Relaxed surfaces of Li3Sr2Ge5 (Ibam)

Miller indices refer to the conventional cell with roughly a = 11.2 Å, b = 11.9 Å, c = 6.0 Å. A slab's termination, or an adsorbate's site, needn't be the most stable one. Unless it was free, the lattice is the bulk crystal's, which may come from another functional.

A (130) slab (30 Ge, 18 Li and 12 Sr atoms), relaxed in r2SCAN with the first 24 atoms held:
60
Lattice="6.0592 0 0 3.0296 17.7687 0 0 0 26.8838" pbc="T T F"
Li 3.03 2.869 11.499
Li 1.515 7.338 11.542
Li 4.544 7.338 11.542
Li 3.03 11.807 11.585
Sr 6.059 10.565 11.98
Ge 3.03 9.346 12.429
Li 6.059 0.281 12.453
Ge 4.544 13.681 12.683
Ge 7.574 13.681 12.683
Sr 6.059 16.848 12.958
Ge 3.03 15.63 13.407
Ge 1.515 2.123 13.463
Ge 4.544 2.123 13.463
Ge 6.059 6.385 13.519
Sr 3.03 5.167 13.969
Ge 1.515 8.333 14.244
Ge 4.544 8.333 14.244
Li 6.059 3.965 14.474
Ge 6.059 12.668 14.498
Sr 3.03 11.45 14.946
Li 6.059 10.208 15.342
Li 3.03 1.377 15.427
Li 4.544 14.676 15.384
Li 7.574 14.676 15.384
Li 1.531 0.068 7.637
Li 4.529 0.068 7.637
Li 6.059 4.783 7.584
Ge 6.059 2.092 8.071
Sr 3.03 3.321 8.331
Li 6.059 10.853 8.408
Ge 1.729 6.315 8.761
Ge 4.33 6.315 8.761
Sr 3.03 9.286 9.162
Ge 4.175 12.375 9.247
Ge 7.943 12.375 9.247
Ge 6.059 8.201 9.406
Ge 6.059 16.831 9.504
Ge 1.328 1.014 10.179
Ge 4.731 1.014 10.179
Sr 3.03 15.409 10.191
Li 6.059 13.916 10.314
Ge 3.03 5.32 10.784
Sr 6.059 4.13 11.041
Sr 6.059 0.04 15.825
Ge 6.059 16.728 16.159
Ge 1.344 3.199 16.484
Ge 4.715 3.199 16.484
Li 3.03 8.128 16.577
Sr 6.059 6.43 16.868
Ge 3.03 4.812 17.465
Ge 4.913 9.592 17.649
Ge 7.205 9.592 17.649
Ge 3.03 13.852 17.553
Sr 6.059 12.731 17.777
Ge 4.773 15.759 18.165
Ge 7.345 15.759 18.165
Ge 6.059 2.212 18.398
Li 3.03 11.118 18.517
Sr 3.03 1.201 18.568
Li 3.03 17.281 19.283

A (021) slab (50 Ge, 30 Li and 20 Sr atoms), relaxed in r2SCAN with the first 20 atoms held:
100
Lattice="11.1156 0 0 0 17.2553 0 0 0 24.2962" pbc="T T F"
Ge 5.558 1.259 12.013
Ge 0 9.886 12.013
Sr 2.681 3.286 12.142
Ge 7.136 3.286 12.141
Ge 0 5.436 12.148
Li 5.558 5.436 12.148
Li 9.736 7.628 12.113
Sr 2.877 11.913 12.142
Ge 9.538 11.914 12.141
Li 0 14.064 12.148
Ge 5.558 14.064 12.148
Li 6.937 16.256 12.113
Li 9.736 3.244 12.183
Sr 2.681 7.587 12.154
Ge 7.136 7.586 12.155
Li 6.937 11.872 12.183
Sr 2.877 16.214 12.154
Ge 9.538 16.214 12.155
Ge 0 0.986 12.283
Ge 5.558 9.613 12.283
Li 9.418 3.546 7.05
Li 7.255 12.174 7.05
Li 6.822 7.823 7.549
Li 9.852 16.451 7.549
Ge 0.13 1.632 7.768
Sr 2.74 3.572 7.824
Ge 6.898 3.593 7.797
Ge 0.266 5.878 7.81
Ge 9.615 7.62 7.785
Ge 5.428 10.259 7.768
Sr 2.818 12.199 7.824
Ge 9.776 12.221 7.797
Ge 5.292 14.506 7.81
Ge 7.059 16.248 7.785
Li 5.687 1.241 7.859
Li 10.987 9.869 7.859
Ge 5.477 5.493 7.951
Sr 3.068 7.754 7.979
Ge 0.081 14.121 7.951
Sr 2.49 16.382 7.979
Ge 10.872 3.575 9.373
Ge 5.802 12.203 9.373
Sr 8.446 1.252 9.844
Ge 0.033 7.767 9.81
Sr 8.227 9.88 9.844
Ge 5.525 16.395 9.81
Ge 3.946 1.248 9.92
Ge 1.612 9.875 9.92
Li 1.244 1.31 10.038
Li 5.528 3.391 10.002
Sr 8.389 5.536 9.954
Li 4.314 9.938 10.038
Li 0.03 12.018 10.002
Sr 8.284 14.164 9.954
Li 1.417 5.54 10.059
Ge 3.976 5.505 10.112
Ge 1.582 14.132 10.112
Li 4.141 14.168 10.059
Ge 5.556 7.542 10.18
Ge 0.001 16.17 10.18
Ge 5.556 3.33 14.116
Ge 0.001 11.958 14.116
Li 1.417 5.332 14.238
Ge 3.976 5.367 14.184
Ge 1.582 13.995 14.184
Li 4.141 13.959 14.238
Li 4.314 0.935 14.258
Sr 8.389 5.336 14.342
Li 5.528 7.482 14.294
Li 1.244 9.562 14.258
Sr 8.284 13.964 14.342
Li 0.03 16.109 14.294
Ge 1.612 0.997 14.376
Ge 3.946 9.625 14.376
Sr 8.227 0.992 14.452
Ge 0.033 3.105 14.486
Sr 8.446 9.62 14.452
Ge 5.525 11.732 14.486
Ge 10.872 7.297 14.924
Ge 5.802 15.924 14.924
Sr 3.068 3.118 16.317
Ge 5.477 5.379 16.345
Sr 2.49 11.746 16.317
Ge 0.081 14.007 16.345
Li 10.987 1.004 16.438
Li 5.687 9.631 16.438
Ge 5.428 0.613 16.528
Ge 9.615 3.252 16.511
Ge 0.266 4.994 16.486
Sr 2.74 7.301 16.472
Ge 6.898 7.279 16.499
Ge 0.13 9.24 16.528
Ge 7.059 11.88 16.511
Ge 5.292 13.622 16.486
Sr 2.818 15.928 16.472
Ge 9.776 15.907 16.499
Li 6.822 3.049 16.747
Li 9.852 11.677 16.747
Li 9.418 7.326 17.246
Li 7.255 15.954 17.246

A (110) slab (20 Ge, 12 Li and 8 Sr atoms), relaxed in r2SCAN with the first 17 atoms held:
40
Lattice="6.0592 0 0 3.0296 8.2832 0 0 0 30.961" pbc="T T F"
Ge 6.059 5.268 12.008
Sr 3.03 4.396 12.97
Ge 1.515 1.31 13.794
Ge 4.544 1.31 13.794
Li 6.059 3.479 13.897
Ge 3.03 7.531 14.055
Sr 6.059 6.66 15.019
Li 3.03 1.629 15.942
Ge 1.515 3.729 15.983
Ge 4.544 3.729 15.983
Li 3.03 5.83 16.024
Sr 6.059 0.798 16.947
Ge 6.059 8.211 17.91
Li 6.059 3.979 18.069
Ge 4.544 6.148 18.172
Ge 7.574 6.148 18.172
Sr 3.03 3.062 18.995
Li 6.059 0.592 7.291
Ge 1.919 2.26 7.386
Ge 4.14 2.26 7.386
Li 6.059 4.023 7.81
Sr 6.059 7.936 8.94
Ge 3.03 7.218 9.502
Li 3.03 3.229 9.619
Ge 4.684 5.202 9.88
Ge 7.434 5.202 9.88
Sr 6.059 2.157 10.788
Ge 3.03 1.356 11.691
Li 4.505 7.409 11.849
Li 7.614 7.409 11.849
Ge 6.059 2.186 19.827
Li 1.535 0.068 20.085
Li 4.524 0.068 20.085
Ge 3.03 6.151 20.351
Sr 6.059 5.272 21.051
Ge 1.313 2.263 22.038
Ge 4.746 2.263 22.038
Li 3.03 4.133 22.203
Ge 3.03 0.246 22.356
Sr 3.03 7.858 23.051

A (031) slab (40 Ge, 24 Li and 16 Sr atoms), relaxed in r2SCAN with the first 28 atoms held:
80
Lattice="11.1156 0 0 -5.5578 10.9694 0 0 0 28.6526" pbc="T T F"
Sr -2.681 10.115 12.198
Li 1.379 10.082 12.247
Ge 3.98 10.115 12.198
Ge 5.558 8.102 12.471
Ge 0 7.888 12.789
Li 4.179 5.908 13.013
Sr -2.877 5.875 13.062
Ge 1.578 5.875 13.062
Li 0 3.765 13.478
Ge 5.558 3.765 13.478
Li 4.179 1.623 13.943
Ge 1.578 1.656 13.894
Sr 8.239 1.655 13.895
Ge 5.558 10.612 14.167
Ge 0 10.398 14.485
Li -4.179 8.418 14.709
Ge -1.578 8.385 14.758
Sr 2.877 8.385 14.758
Li 0 6.275 15.174
Ge 5.558 6.275 15.174
Li 6.937 4.133 15.639
Ge -1.578 4.166 15.59
Sr 2.877 4.166 15.591
Ge 0 2.153 15.864
Ge 5.558 1.938 16.181
Li 4.179 10.928 16.406
Sr -2.877 10.895 16.454
Ge 1.578 10.895 16.455
Li 1.76 8.932 7.283
Ge 4.225 9.464 7.837
Sr -2.937 9.328 8.029
Ge -0.085 0.436 8.16
Ge -0.169 7.318 8.324
Li 1.352 5.017 8.433
Li 5.423 7.184 8.455
Ge 4.095 4.979 8.874
Sr -2.499 5.062 8.914
Ge 0.006 2.799 9.216
Ge 5.826 3.287 9.343
Ge 0.104 9.551 9.278
Li 4.434 0.929 9.475
Sr 8.126 0.859 9.613
Ge 1.778 0.869 9.673
Li 5.58 9.694 10.165
Sr 2.646 7.585 10.419
Ge 7.172 7.556 10.459
Li -1.315 7.717 10.568
Ge 5.613 5.483 10.848
Ge -0.018 5.532 11.139
Sr 2.81 3.372 11.331
Ge -1.404 3.357 11.353
Li 7.199 3.462 11.462
Li 0.043 1.233 11.732
Ge 5.579 1.604 11.769
Ge 5.537 8.437 16.884
Li -0.043 8.807 16.921
Li 3.917 6.579 17.191
Sr -2.81 6.668 17.321
Ge 1.404 6.683 17.3
Ge 0.018 4.509 17.513
Ge 5.502 4.557 17.804
Li 1.315 2.323 18.085
Ge 3.944 2.484 18.194
Sr 8.47 2.456 18.234
Li 5.535 0.347 18.487
Ge -1.778 9.172 18.979
Sr 2.989 9.182 19.04
Li -4.434 9.111 19.177
Ge 5.289 6.754 19.31
Ge -0.104 0.489 19.375
Ge -0.006 7.242 19.437
Sr 2.499 4.978 19.739
Ge 7.021 5.061 19.779
Li 5.693 2.857 20.198
Li -1.352 5.024 20.22
Ge 0.169 2.723 20.329
Ge 0.085 9.604 20.492
Sr 2.937 0.712 20.623
Ge 6.89 0.577 20.815
Li 9.355 1.109 21.37

A (010) slab (20 Ge, 12 Li and 8 Sr atoms), relaxed in r2SCAN with the first 16 atoms held:
40
Lattice="6.0592 0 0 0 11.1156 0 0 0 27.3003" pbc="T T F"
Ge 0 1.578 12.105
Sr 3.03 2.877 12.106
Sr 0 8.239 12.106
Ge 3.03 9.538 12.105
Li 0 4.179 12.164
Li 3.03 6.937 12.164
Ge 1.515 0 13.458
Ge 4.544 0 13.458
Ge 1.515 5.558 13.842
Ge 4.544 5.558 13.842
Li 3.03 1.379 15.136
Li 0 9.736 15.136
Sr 0 2.681 15.195
Ge 3.03 3.98 15.195
Ge 0 7.136 15.195
Sr 3.03 8.434 15.195
Ge 1.515 0 7.68
Ge 4.544 0 7.68
Li 3.03 4.195 8.843
Li 0 6.921 8.843
Ge 3.03 1.586 9.057
Sr 0 2.743 9.068
Sr 3.03 8.373 9.068
Ge 0 9.53 9.057
Ge 1.515 5.558 10.428
Ge 4.544 5.558 10.428
Li 1.515 0 10.589
Li 4.544 0 10.589
Li 1.515 5.558 16.711
Li 4.544 5.558 16.711
Ge 1.515 0 16.873
Ge 4.544 0 16.873
Sr 3.03 2.815 18.232
Ge 0 3.972 18.243
Ge 3.03 7.144 18.243
Sr 0 8.301 18.232
Li 0 1.363 18.457
Li 3.03 9.753 18.457
Ge 1.515 5.558 19.62
Ge 4.544 5.558 19.62

A (211) slab (30 Ge, 18 Li and 12 Sr atoms), relaxed in r2SCAN with the first 22 atoms held:
60
Lattice="8.8199 0 0 -2.3472 12.071 0 0 0 26.6542" pbc="T T F"
Li 2.304 3.402 11.183
Ge 6.029 7.098 11.585
Ge 2.525 0.815 11.707
Li 6.25 4.512 12.109
Li 3.471 7.523 12.123
Sr 0.484 5.958 12.197
Ge 3.757 4.996 12.617
Li -1.827 11.032 12.617
Ge 4.416 11.621 12.968
Ge -1.375 8.476 13.232
Sr 1.569 10.004 13.174
Ge 4.988 9.177 13.528
Ge 1.485 2.894 13.649
Ge 7.847 3.595 13.946
Sr 4.904 2.067 14.003
Ge 2.057 0.45 14.209
Li 8.3 1.039 14.56
Ge 2.716 7.075 14.56
Sr 5.989 6.113 14.98
Li 3.002 4.548 15.054
Li 0.223 7.559 15.069
Ge 3.947 11.255 15.471
Li 6.123 2.8 7.479
Ge -0.17 3.203 7.482
Li 8.14 0.514 7.917
Sr 2.635 1.76 8.39
Ge -0.372 9.149 8.397
Li 0.285 6.659 8.517
Ge 5.651 0.634 8.787
Ge 6.542 7.294 9.048
Ge 7.18 4.641 9.145
Ge 0.868 4.314 9.418
Sr 3.767 5.86 9.403
Ge -1.187 11.351 9.692
Ge 1.423 11.105 9.906
Ge 5.194 2.986 10.047
Ge 1.716 8.565 10.015
Sr 4.709 9.907 10.101
Li -0.793 8.9 10.854
Sr 8.198 1.869 11.018
Li 5.148 0.637 11.273
Ge 0.535 4.9 15.458
Li 3.881 8.707 16.029
Sr -1.846 10.125 16.144
Li 1.415 11.534 16.205
Li 7.245 3.19 16.552
Ge 4.661 3.675 16.894
Sr 1.826 2.154 17.082
Ge 7.687 0.67 17.208
Ge 5.304 1.386 17.257
Ge -0.816 7.129 17.543
Ge 1.015 8.89 17.668
Sr 2.808 6.217 17.827
Ge 0.013 4.761 17.96
Ge 5.615 7.822 18.076
Li 6.222 5.182 18.453
Sr 3.54 10.463 18.637
Ge 0.345 11.064 18.557
Li -2.009 11.758 19.073
Li -1.115 8.955 19.399

A (130) slab (30 Ge, 18 Li and 12 Sr atoms), relaxed in RPBE with the first 24 atoms held:
60
Lattice="6.1874 0 0 3.0937 18.1148 0 0 0 27.0839" pbc="T T F"
Li 3.094 2.923 11.561
Li 1.547 7.476 11.611
Li 4.641 7.476 11.611
Li 3.094 12.029 11.661
Sr 6.187 10.761 12.065
Li 6.187 0.274 12.535
Ge 3.094 9.524 12.502
Ge 4.641 13.94 12.769
Ge 7.734 13.94 12.769
Sr 6.187 17.161 13.049
Ge 3.094 15.935 13.518
Ge 1.547 2.157 13.567
Ge 4.641 2.157 13.567
Ge 6.187 6.493 13.616
Sr 3.094 5.268 14.085
Ge 1.547 8.488 14.364
Ge 4.641 8.488 14.364
Li 6.187 4.04 14.598
Ge 6.187 12.905 14.632
Sr 3.094 11.668 15.069
Li 6.187 10.4 15.473
Li 4.641 14.952 15.523
Li 7.734 14.952 15.523
Li 3.094 1.39 15.572
Li 6.187 4.861 7.64
Li 1.566 0.114 7.675
Li 4.621 0.114 7.675
Ge 6.187 2.154 8.106
Sr 3.094 3.385 8.351
Li 6.187 11.072 8.489
Ge 1.765 6.465 8.764
Ge 4.423 6.465 8.764
Sr 3.094 9.482 9.201
Ge 4.268 12.64 9.29
Ge 8.107 12.64 9.29
Ge 6.187 8.392 9.448
Ge 6.187 17.133 9.516
Sr 3.094 15.73 10.24
Ge 1.375 1.029 10.261
Ge 4.813 1.029 10.261
Li 6.187 14.212 10.359
Ge 3.094 5.424 10.834
Sr 6.187 4.218 11.112
Sr 6.187 0.053 15.971
Ge 6.187 17.038 16.312
Ge 1.394 3.259 16.652
Ge 4.793 3.259 16.652
Li 3.094 8.262 16.739
Sr 6.187 6.553 16.997
Ge 3.094 4.908 17.706
Ge 3.094 14.079 17.717
Ge 5.014 9.754 17.83
Ge 7.36 9.754 17.83
Sr 6.187 12.963 17.944
Ge 4.867 16.038 18.364
Ge 7.508 16.038 18.364
Ge 6.187 2.297 18.631
Li 3.094 11.335 18.643
Sr 3.094 1.2 18.748
Li 3.094 17.641 19.444

A (130) slab (30 Ge, 18 Li and 12 Sr atoms), relaxed in RPBE with the first 33 atoms held:
60
Lattice="6.1874 0 0 3.0937 18.1148 0 0 0 27.0839" pbc="T T F"
Li 1.566 0.114 6.425
Li 4.621 0.114 6.425
Li 6.187 4.861 6.39
Ge 6.187 2.154 6.856
Sr 3.094 3.385 7.101
Li 6.187 11.072 7.239
Ge 1.765 6.465 7.514
Ge 4.423 6.465 7.514
Sr 3.094 9.482 7.951
Ge 4.268 12.64 8.04
Ge 8.107 12.64 8.04
Ge 6.187 8.392 8.198
Ge 6.187 17.133 8.266
Ge 1.375 1.029 9.011
Ge 4.813 1.029 9.011
Sr 3.094 15.73 8.99
Li 6.187 14.212 9.109
Ge 3.094 5.424 9.584
Sr 6.187 4.218 9.862
Li 3.094 2.923 10.311
Li 1.547 7.476 10.361
Li 4.641 7.476 10.361
Li 3.094 12.029 10.411
Sr 6.187 10.761 10.815
Li 6.187 0.274 11.285
Ge 3.094 9.524 11.252
Ge 4.641 13.94 11.519
Ge 7.734 13.94 11.519
Sr 6.187 17.161 11.799
Ge 1.547 2.157 12.317
Ge 4.641 2.157 12.317
Ge 3.094 15.935 12.268
Ge 6.187 6.493 12.366
Sr 3.094 5.333 12.869
Li 6.188 4.085 13.121
Ge 1.546 8.482 13.12
Ge 4.641 8.482 13.119
Ge 6.187 12.935 13.46
Sr 3.092 11.759 13.804
Li 3.094 1.317 14.186
Li 6.186 10.312 14.267
Li 4.609 14.981 14.309
Li 7.766 14.982 14.309
Sr 6.188 0.022 14.714
Ge 6.188 17.038 15.064
Ge 1.394 3.23 15.157
Ge 4.794 3.229 15.156
Li 3.096 8.36 15.474
Sr 6.189 6.513 15.714
Ge 3.096 4.784 16.348
Ge 3.094 14.108 16.497
Ge 5.023 9.763 16.666
Ge 7.356 9.765 16.661
Sr 6.188 12.999 16.73
Ge 4.866 16.082 17.128
Ge 7.509 16.082 17.129
Ge 6.187 2.375 17.186
Sr 3.094 1.298 17.398
Li 3.095 11.359 17.423
Li 3.094 17.723 18.153

A (130) slab with CO2H added as an adsorbate (1 C, 30 Ge, 1 H, 18 Li, 2 O and 12 Sr atoms), relaxed in RPBE with the first 33 atoms held:
64
Lattice="6.1874 0 0 3.0937 18.1148 0 0 0 27.0839" pbc="T T F"
Li 1.566 0.114 6.425
Li 4.621 0.114 6.425
Li 6.187 4.861 6.39
Ge 6.187 2.154 6.856
Sr 3.094 3.385 7.101
Li 6.187 11.072 7.239
Ge 1.765 6.465 7.514
Ge 4.423 6.465 7.514
Sr 3.094 9.482 7.951
Ge 4.268 12.64 8.04
Ge 8.107 12.64 8.04
Ge 6.187 8.392 8.198
Ge 6.187 17.133 8.266
Ge 1.375 1.029 9.011
Ge 4.813 1.029 9.011
Sr 3.094 15.73 8.99
Li 6.187 14.212 9.109
Ge 3.094 5.424 9.584
Sr 6.187 4.218 9.862
Li 3.094 2.923 10.311
Li 1.547 7.476 10.361
Li 4.641 7.476 10.361
Li 3.094 12.029 10.411
Sr 6.187 10.761 10.815
Li 6.187 0.274 11.285
Ge 3.094 9.524 11.252
Ge 4.641 13.94 11.519
Ge 7.734 13.94 11.519
Sr 6.187 17.161 11.799
Ge 1.547 2.157 12.317
Ge 4.641 2.157 12.317
Ge 3.094 15.935 12.268
Ge 6.187 6.493 12.366
Sr 3.091 5.153 12.856
Li 6.188 4.057 13.129
Ge 1.76 8.289 13.286
Ge 4.441 8.275 13.26
Ge 6.168 12.887 13.431
Sr 3.065 11.668 13.76
Li 6.185 10.37 13.898
Li 3.094 1.285 14.184
Li 4.684 14.944 14.272
Li 7.636 14.963 14.251
Sr 6.181 0.038 14.688
Ge 1.378 3.135 15.11
Ge 4.815 3.133 15.109
Ge 6.158 17.028 15.154
Li 3.093 7.375 15.707
Ge 4.925 9.189 15.696
Sr 6.191 6.098 15.813
Ge 7.461 9.229 15.761
Ge 3.098 4.645 16.338
Ge 3.048 14.265 16.283
Sr 6.014 12.442 16.619
Ge 6.199 2.376 17.198
Li 3.181 10.243 17.235
Ge 4.886 16.055 17.2
Ge 7.532 16.088 17.183
Sr 3.105 1.43 17.406
C 2.965 12.938 17.81
O 3.749 11.955 18.003
Li 3.11 17.8 18.136
H 7.704 13.919 18.57
O 8.056 12.992 18.674

A (130) slab with CO2H added as an adsorbate (1 C, 30 Ge, 1 H, 18 Li, 2 O and 12 Sr atoms), relaxed in RPBE with the first 31 atoms held:
64
Lattice="6.1874 0 0 3.0937 18.1148 0 0 0 27.0839" pbc="T T F"
Li 3.094 17.641 6.39
Sr 3.094 1.2 7.085
Ge 6.187 2.297 7.203
Li 3.094 11.335 7.191
Ge 4.867 16.038 7.47
Ge 7.508 16.038 7.47
Sr 6.187 12.963 7.889
Ge 5.014 9.754 8.004
Ge 7.36 9.754 8.004
Ge 3.094 4.908 8.128
Ge 3.094 14.079 8.117
Sr 6.187 6.553 8.837
Li 3.094 8.262 9.095
Ge 1.394 3.259 9.182
Ge 4.793 3.259 9.182
Ge 6.187 17.038 9.522
Sr 6.187 0.053 9.862
Li 3.094 1.39 10.261
Li 4.641 14.952 10.311
Li 7.734 14.952 10.311
Li 6.187 10.4 10.361
Sr 3.094 11.668 10.765
Li 6.187 4.04 11.236
Ge 6.187 12.905 11.202
Ge 1.547 8.488 11.47
Ge 4.641 8.488 11.47
Sr 3.094 5.268 11.749
Ge 6.187 6.493 12.218
Ge 1.547 2.157 12.267
Ge 4.641 2.157 12.267
Ge 3.094 15.935 12.316
Sr 6.188 17.175 12.925
Ge 4.705 13.963 13.072
Ge 7.671 13.962 13.069
Li 6.188 0.339 13.415
Ge 3.093 9.515 13.418
Sr 6.184 10.692 13.797
Li 1.52 7.431 14.249
Li 4.67 7.431 14.249
Li 3.087 12.151 14.224
Li 3.095 2.794 14.266
Sr 6.189 4.133 14.698
Ge 3.095 5.367 14.982
Li 6.2 14.118 15.509
Ge 1.695 0.828 15.619
Ge 4.496 0.83 15.62
Sr 3.1 15.744 15.669
Ge 6.19 8.325 16.408
Ge 6.192 16.792 16.448
Ge 4.269 12.532 16.646
Sr 3.098 9.368 16.686
Ge 8.135 12.549 16.685
Ge 1.739 6.362 17.045
Ge 4.453 6.361 17.044
Ge 6.189 1.902 17.423
Li 6.198 10.987 17.443
Sr 3.096 3.341 17.606
Li 6.19 4.689 18.156
Li 1.752 0.056 18.409
Li 4.442 0.055 18.411
O 3.095 0.613 19.716
C 3.093 1.878 19.951
O 3.093 2.202 21.265
H 3.093 1.363 21.791

A (130) slab (30 Ge, 18 Li and 12 Sr atoms), relaxed in RPBE with the first 33 atoms held:
60
Lattice="6.1874 0 0 3.0937 18.1148 0 0 0 27.0839" pbc="T T F"
Li 1.566 0.114 6.425
Li 4.621 0.114 6.425
Li 6.187 4.861 6.39
Ge 6.187 2.154 6.856
Sr 3.094 3.385 7.101
Li 6.187 11.072 7.239
Ge 1.765 6.465 7.514
Ge 4.423 6.465 7.514
Sr 3.094 9.482 7.951
Ge 4.268 12.64 8.04
Ge 8.107 12.64 8.04
Ge 6.187 8.392 8.198
Ge 6.187 17.133 8.266
Ge 1.375 1.029 9.011
Ge 4.813 1.029 9.011
Sr 3.094 15.73 8.99
Li 6.187 14.212 9.109
Ge 3.094 5.424 9.584
Sr 6.187 4.218 9.862
Li 3.094 2.923 10.311
Li 1.547 7.476 10.361
Li 4.641 7.476 10.361
Li 3.094 12.029 10.411
Sr 6.187 10.761 10.815
Li 6.187 0.274 11.285
Ge 3.094 9.524 11.252
Ge 4.641 13.94 11.519
Ge 7.734 13.94 11.519
Sr 6.187 17.161 11.799
Ge 1.547 2.157 12.317
Ge 4.641 2.157 12.317
Ge 3.094 15.935 12.268
Ge 6.187 6.493 12.366
Sr 3.094 5.165 12.872
Li 6.187 4.047 13.143
Ge 1.746 8.311 13.299
Ge 4.442 8.311 13.298
Ge 6.187 12.926 13.401
Sr 3.094 11.716 13.728
Li 6.188 10.412 13.942
Li 3.094 1.228 14.165
Li 4.597 14.916 14.297
Li 7.776 14.915 14.296
Sr 3.094 18.057 14.713
Ge 1.373 3.085 15.139
Ge 4.815 3.085 15.139
Ge 6.188 16.93 15.092
Sr 6.186 6.114 15.798
Li 3.093 7.411 15.788
Ge 4.916 9.245 15.791
Ge 7.454 9.242 15.794
Ge 3.095 4.588 16.368
Ge 3.09 13.891 16.408
Sr 6.185 12.749 16.579
Li 3.091 10.802 16.902
Ge 4.859 15.855 17.124
Ge 7.518 15.861 17.128
Ge 6.188 2.243 17.202
Sr 3.095 1.209 17.39
Li 3.099 17.56 18.109

A (130) slab with CO2H added as an adsorbate (1 C, 30 Ge, 1 H, 18 Li, 2 O and 12 Sr atoms), relaxed in RPBE with the first 33 atoms held:
64
Lattice="6.1874 0 0 3.0937 18.1148 0 0 0 27.0839" pbc="T T F"
Li 1.566 0.114 6.425
Li 4.621 0.114 6.425
Li 6.187 4.861 6.39
Ge 6.187 2.154 6.856
Sr 3.094 3.385 7.101
Li 6.187 11.072 7.239
Ge 1.765 6.465 7.514
Ge 4.423 6.465 7.514
Sr 3.094 9.482 7.951
Ge 4.268 12.64 8.04
Ge 8.107 12.64 8.04
Ge 6.187 8.392 8.198
Ge 6.187 17.133 8.266
Ge 1.375 1.029 9.011
Ge 4.813 1.029 9.011
Sr 3.094 15.73 8.99
Li 6.187 14.212 9.109
Ge 3.094 5.424 9.584
Sr 6.187 4.218 9.862
Li 3.094 2.923 10.311
Li 1.547 7.476 10.361
Li 4.641 7.476 10.361
Li 3.094 12.029 10.411
Sr 6.187 10.761 10.815
Li 6.187 0.274 11.285
Ge 3.094 9.524 11.252
Ge 4.641 13.94 11.519
Ge 7.734 13.94 11.519
Sr 6.187 17.161 11.799
Ge 1.547 2.157 12.317
Ge 4.641 2.157 12.317
Ge 3.094 15.935 12.268
Ge 6.187 6.493 12.366
Sr 3.094 5.204 12.815
Li 6.188 4.04 13.147
Ge 1.737 8.312 13.291
Ge 4.45 8.312 13.29
Ge 6.188 12.921 13.388
Sr 3.094 11.672 13.717
Li 6.189 10.424 13.955
Li 3.094 1.035 14.16
Li 4.596 14.892 14.299
Li 7.779 14.892 14.299
Sr 3.094 18.078 14.828
Ge 1.618 3.019 15.017
Ge 4.569 3.019 15.016
Ge 6.187 16.808 15.302
Li 3.093 7.436 15.706
Sr 6.187 6.044 15.806
Ge 4.924 9.227 15.777
Ge 7.449 9.225 15.78
Ge 3.094 4.752 16.187
Ge 3.094 13.697 16.291
Sr 6.188 12.825 16.58
Li 3.094 10.779 16.877
Ge 6.186 2.644 16.956
Ge 4.523 15.774 17.14
Ge 7.852 15.774 17.14
Sr 3.093 1.316 17.513
Li 3.092 17.879 19.121
O 1.964 0.238 19.67
O 4.221 0.237 19.671
C 6.186 17.998 20.15
H 6.184 17.335 21.041

A (130) slab (30 Ge, 18 Li and 12 Sr atoms), relaxed in RPBE with the first 31 atoms held:
60
Lattice="6.1874 0 0 3.0937 18.1148 0 0 0 27.0839" pbc="T T F"
Li 3.094 17.641 6.39
Sr 3.094 1.2 7.085
Ge 6.187 2.297 7.203
Li 3.094 11.335 7.191
Ge 4.867 16.038 7.47
Ge 7.508 16.038 7.47
Sr 6.187 12.963 7.889
Ge 5.014 9.754 8.004
Ge 7.36 9.754 8.004
Ge 3.094 4.908 8.128
Ge 3.094 14.079 8.117
Sr 6.187 6.553 8.837
Li 3.094 8.262 9.095
Ge 1.394 3.259 9.182
Ge 4.793 3.259 9.182
Ge 6.187 17.038 9.522
Sr 6.187 0.053 9.862
Li 3.094 1.39 10.261
Li 4.641 14.952 10.311
Li 7.734 14.952 10.311
Li 6.187 10.4 10.361
Sr 3.094 11.668 10.765
Li 6.187 4.04 11.236
Ge 6.187 12.905 11.202
Ge 1.547 8.488 11.47
Ge 4.641 8.488 11.47
Sr 3.094 5.268 11.749
Ge 6.187 6.493 12.218
Ge 1.547 2.157 12.267
Ge 4.641 2.157 12.267
Ge 3.094 15.935 12.316
Sr 6.188 17.172 12.901
Ge 4.75 13.976 13.095
Ge 7.627 13.975 13.093
Li 6.188 0.338 13.392
Ge 3.093 9.511 13.424
Sr 6.183 10.684 13.796
Li 3.085 12.165 14.232
Li 3.095 2.677 14.308
Li 1.532 7.406 14.258
Li 4.658 7.407 14.258
Sr 6.189 4.109 14.714
Ge 3.096 5.308 15.003
Li 6.207 14.102 15.574
Sr 3.105 15.662 15.624
Ge 1.392 0.884 15.732
Ge 4.802 0.883 15.736
Ge 6.192 8.304 16.419
Ge 6.192 16.968 16.485
Sr 3.101 9.375 16.686
Ge 4.278 12.528 16.659
Ge 8.139 12.547 16.71
Ge 1.75 6.355 17.07
Ge 4.444 6.354 17.069
Li 6.203 10.963 17.429
Sr 3.097 3.297 17.523
Ge 6.191 2.036 17.837
Li 6.191 4.748 18.225
Li 4.655 18.096 18.303
Li 7.726 18.097 18.301
